Relaxed crystal structures

La9Pb3C2 (P-3m1), relaxed in r2SCAN:
{"group": "P-3m1", "cell": {"a": 7.332, "c": 8.974}, "sites": [["La", "3e", 0.5, 0, 0], ["La", "6i", 0.1704, 0.8296, 0.331], ["Pb", "1a", 0, 0, 0], ["Pb", "2d", "1/3", "2/3", 0.6666], ["C", "2d", "1/3", "2/3", 0.179]]}

Tm3PbC (Pm-3m), relaxed in r2SCAN:
{"group": "Pm-3m", "cell": {"a": 4.803}, "sites": [["Tm", "3c", 0, 0.5, 0.5], ["Pb", "1a", 0, 0, 0], ["C", "1b", 0.5, 0.5, 0.5]]}

Ho10Pb4C3 (I4/mmm), relaxed in r2SCAN:
{"group": "I4/mmm", "cell": {"a": 4.835, "c": 35.187}, "sites": [["Ho", "4c", 0, 0.5, 0], ["Ho", "4e", 0, 0, 0.069], ["Ho", "4e", 0, 0, 0.2087], ["Ho", "8g", 0, 0.5, 0.138], ["Pb", "4e", 0, 0, 0.2991], ["Pb", "4e", 0, 0, 0.4313], ["C", "2a", 0, 0, 0], ["C", "4e", 0, 0, 0.1395]]}

Tm10Pb4C3 (I4/mmm), relaxed in r2SCAN:
{"group": "I4/mmm", "cell": {"a": 4.779, "c": 34.817}, "sites": [["Tm", "4c", 0, 0.5, 0], ["Tm", "4e", 0, 0, 0.069], ["Tm", "4e", 0, 0, 0.2083], ["Tm", "8g", 0, 0.5, 0.1379], ["Pb", "4e", 0, 0, 0.2988], ["Pb", "4e", 0, 0, 0.4314], ["C", "2a", 0, 0, 0], ["C", "4e", 0, 0, 0.139]]}

Ho2PbC (P63/mmc), relaxed in r2SCAN:
{"group": "P6_3/mmc", "cell": {"a": 3.62, "c": 15.785}, "sites": [["Ho", "4f", "1/3", "2/3", 0.5835], ["Pb", "2c", "1/3", "2/3", 0.25], ["C", "2a", 0, 0, 0]]}

Ho4PbC3 (P63/mmc), relaxed in r2SCAN:
{"group": "P6_3/mmc", "cell": {"a": 3.559, "c": 28.258}, "sites": [["Ho", "4f", "1/3", "2/3", 0.0524], ["Ho", "4e", 0, 0, 0.1505], ["Pb", "2c", "1/3", "2/3", 0.25], ["C", "2a", 0, 0, 0], ["C", "4f", "1/3", "2/3", 0.6083]]}

Sc3PbC (Pm-3m), relaxed in r2SCAN:
{"group": "Pm-3m", "cell": {"a": 4.546}, "sites": [["Sc", "3c", 0, 0.5, 0.5], ["Pb", "1a", 0, 0, 0], ["C", "1b", 0.5, 0.5, 0.5]]}
